Relaxed point defects in In2Se3 (Cc)

Each is one defect in a periodic cell, named by the atoms that it adds and removes. Nearby atoms may have rearranged, and its site needn't be the most stable one. Unless it was free, the lattice is the bulk crystal's, which may come from another functional.

In in place of one Se atom (In21Se29, charge -3), relaxed in r2SCAN+rVV10:
50
Lattice="9.4179 0 -6.6994 0 12.2712 0 8.3201 6.1356 6.6656" pbc="T T T"
Se 8.341 11.354 -5.751
In 11.659 8.904 -3.85
In 4.788 1.018 -3.361
In 8.185 2.974 -3.363
In 8.366 7.105 -3.357
In 11.846 13.242 -3.366
Se 10.702 3.272 -2.655
Se 13.905 5.22 -2.645
Se 7.097 9.326 -2.643
Se 14.166 9.389 -2.642
Se 10.43 11.218 -2.603
Se 6.836 5.098 -2.547
Se 7.103 13.22 -2.33
Se 14.148 13.272 -2.302
Se 10.55 7.163 -2.153
In 14.172 9.337 -0.059
In 10.806 11.238 -0.057
In 3.451 3.029 -0.022
In 7.37 5.043 0.035
In 0.036 5.181 0.028
In 14.37 5.171 -0.032
In 7.093 9.356 -0.017
In 10.678 15.382 -0.044
In 2.987 8.01 0.181
In 0.391 9.281 0.217
In 3.598 10.822 0.357
Se 9.239 13.281 0.633
Se 5.975 2.891 0.719
Se 12.809 7.184 0.683
Se 9.591 9.006 0.72
Se 16.69 9.02 0.699
Se 16.267 13.276 0.741
Se 13.179 15.186 0.692
Se 5.89 7.094 0.758
Se 2.136 13.226 0.754
Se 6.153 11.471 0.889
Se 2.415 5.153 0.951
Se 9.65 5.122 1.086
Se 13.074 11.336 1.06
In 9.376 9.211 3.317
In 9.43 13.437 3.256
In 5.8 15.304 3.337
In 12.898 15.419 3.299
In 6.049 7.251 3.414
Se 11.899 9.41 4.037
Se 11.868 13.167 3.996
Se 8.012 11.346 4.067
Se 8.246 15.561 4.097
Se 11.635 17.487 4.161
Se 8.388 7.126 4.365

In in place of one Se atom (In21Se29, charge +2, atomic moments summing to 0.7 μB), loosely relaxed in r2SCAN+rVV10:
50
Lattice="9.4179 0 -6.6994 0 12.2712 0 8.3201 6.1356 6.6656" pbc="T T T"
Se 8.38 11.239 -5.7
In 11.832 5.386 -4.114
In 8.111 2.982 -3.419
In 8.303 7.137 -3.43
In 11.778 9.27 -3.424
In 11.98 13.255 -3.404
In 4.814 1.069 -3.286
Se 10.661 3.201 -2.651
Se 6.807 5.149 -2.657
Se 7.174 9.386 -2.716
Se 14.268 9.45 -2.657
Se 10.359 11.321 -2.653
Se 14.164 5.187 -2.562
Se 10.695 7.128 -2.365
Se 3.57 7.068 -2.321
Se 7.134 13.221 -2.293
Se 14.216 13.231 -2.252
In 3.082 3.326 -0.093
In 0.47 4.841 -0.107
In 7.027 9.3 -0.087
In 7.125 5.113 -0.031
In 14.153 9.323 -0.03
In 3.709 11.285 -0.015
In 10.77 11.309 -0.042
In 10.578 15.489 0.038
In 14.327 5.131 0.132
Se 9.564 9.034 0.541
Se 16.647 13.019 0.623
Se 5.624 3.045 0.655
Se 5.645 7.171 0.713
Se 12.81 7.163 0.743
Se 16.667 8.932 0.655
Se 2.499 8.996 0.679
Se 2.084 13.245 0.727
Se 9.214 13.322 0.658
Se 13.091 15.153 0.694
Se 9.449 5.273 0.95
Se 6.047 11.395 0.939
Se 13.078 11.38 0.985
In 9.469 9.15 3.153
In 6.159 7.294 3.29
In 9.605 13.29 3.265
In 5.88 15.172 3.259
In 12.94 15.275 3.323
Se 8.376 15.525 3.95
Se 11.933 9.489 3.968
Se 8.105 11.256 4.004
Se 11.606 17.437 4.052
Se 8.466 7.109 4.267
In 8.294 15.329 6.568

In in place of one Se atom (In21Se29, charge -2, atomic moments summing to 0.6 μB), relaxed in r2SCAN+rVV10:
50
Lattice="9.4179 0 -6.6994 0 12.2712 0 8.3201 6.1356 6.6656" pbc="T T T"
In 9.443 5.138 -6.667
Se 8.385 2.838 -5.951
Se 8.452 11.231 -5.771
In 11.62 9.064 -3.826
In 4.795 1.041 -3.334
In 8.194 2.981 -3.338
In 8.379 7.097 -3.325
In 11.863 13.26 -3.344
Se 10.716 3.299 -2.672
Se 13.915 5.211 -2.604
Se 7.111 9.331 -2.641
Se 14.159 9.408 -2.634
Se 10.371 11.283 -2.592
Se 6.832 5.104 -2.538
Se 7.111 13.219 -2.323
Se 14.166 13.26 -2.292
Se 10.609 7.198 -2.214
In 14.178 9.298 -0.053
In 10.81 11.234 -0.053
In 3.432 3.097 -0.004
In 14.439 5.118 -0.004
In 7.122 9.328 -0.016
In 10.656 15.439 -0.05
In 7.304 5.074 0.054
In 2.886 8.159 0.063
In 0.192 9.036 0.136
In 3.763 10.869 0.256
Se 9.266 13.298 0.636
Se 5.952 2.908 0.725
Se 12.869 7.126 0.707
Se 9.618 8.988 0.712
Se 13.155 15.178 0.695
Se 5.805 7.141 0.763
Se 2.23 13.17 0.755
Se 16.168 13.174 0.768
Se 2.415 5.296 0.937
Se 6.215 11.469 0.906
Se 9.602 5.167 1.079
Se 13.073 11.293 1.068
In 9.434 13.4 3.248
In 9.377 9.19 3.312
In 5.789 15.304 3.341
In 12.915 15.414 3.297
In 6.024 7.259 3.424
Se 11.893 9.425 4.05
Se 8.014 11.325 4.073
Se 11.863 13.187 4.074
Se 8.254 15.544 4.066
Se 11.627 17.486 4.148
Se 8.375 7.103 4.339
